Relaxed crystal structures

Bi3TeI (R3m), relaxed in rev-vdW-DF2:
{"group": "R3m", "cell": {"a": 4.459, "c": 32.784}, "sites": [["Bi", "3a", 0, 0, 0], ["Te", "3a", 0, 0, 0.3846], ["Bi", "3a", 0, 0, 0.7974], ["Bi", "3a", 0, 0, 0.1814], ["I", "3a", 0, 0, 0.6026]]}

Bi3TeBr (R3m), relaxed in rev-vdW-DF2:
{"group": "R3m", "cell": {"a": 4.427, "c": 31.525}, "sites": [["Bi", "3a", 0, 0, 0], ["Te", "3a", 0, 0, 0.387], ["Bi", "3a", 0, 0, 0.8045], ["Bi", "3a", 0, 0, 0.1907], ["Br", "3a", 0, 0, 0.6084]]}

Bi2Po2Te (R-3m), relaxed in rev-vdW-DF2:
{"group": "R-3m", "cell": {"a": 4.488, "c": 31.208}, "sites": [["Bi", "6c", 0, 0, 0.3977], ["Po", "6c", 0, 0, 0.2109], ["Te", "3a", 0, 0, 0]]}

Bi2SbTeI (R3m), relaxed in rev-vdW-DF2:
{"group": "R3m", "cell": {"a": 4.416, "c": 32.44}, "sites": [["Sb", "3a", 0, 0, 0], ["Te", "3a", 0, 0, 0.3833], ["Bi", "3a", 0, 0, 0.7971], ["Bi", "3a", 0, 0, 0.1822], ["I", "3a", 0, 0, 0.6034]]}

BiSb2TeBr (R3m), relaxed in rev-vdW-DF2:
{"group": "R3m", "cell": {"a": 4.299, "c": 31.977}, "sites": [["Bi", "3a", 0, 0, 0], ["Te", "3a", 0, 0, 0.3883], ["Sb", "3a", 0, 0, 0.8062], ["Sb", "3a", 0, 0, 0.1882], ["Br", "3a", 0, 0, 0.6075]]}

Bi2O2Te (I4/mmm), relaxed in rev-vdW-DF2:
{"group": "I4/mmm", "cell": {"a": 4.002, "c": 12.768}, "sites": [["Bi", "4e", 0, 0, 0.347], ["O", "4d", 0, 0.5, 0.25], ["Te", "2a", 0, 0, 0]]}

Bi2Po2Te (R-3m), relaxed in optB86b-vdW:
{"group": "R-3m", "cell": {"a": 4.432, "c": 34.41}, "sites": [["Bi", "6c", 0, 0, 0.2745], ["Po", "6c", 0, 0, 0.4454], ["Te", "3a", 0, 0, 0]]}

Bi2Po2Te (P-3m1), relaxed in rev-vdW-DF2:
{"group": "P-3m1", "cell": {"a": 4.462, "c": 10.745}, "sites": [["Bi", "2d", "1/3", "2/3", 0.1875], ["Po", "2d", "1/3", "2/3", 0.6427], ["Te", "1a", 0, 0, 0]]}
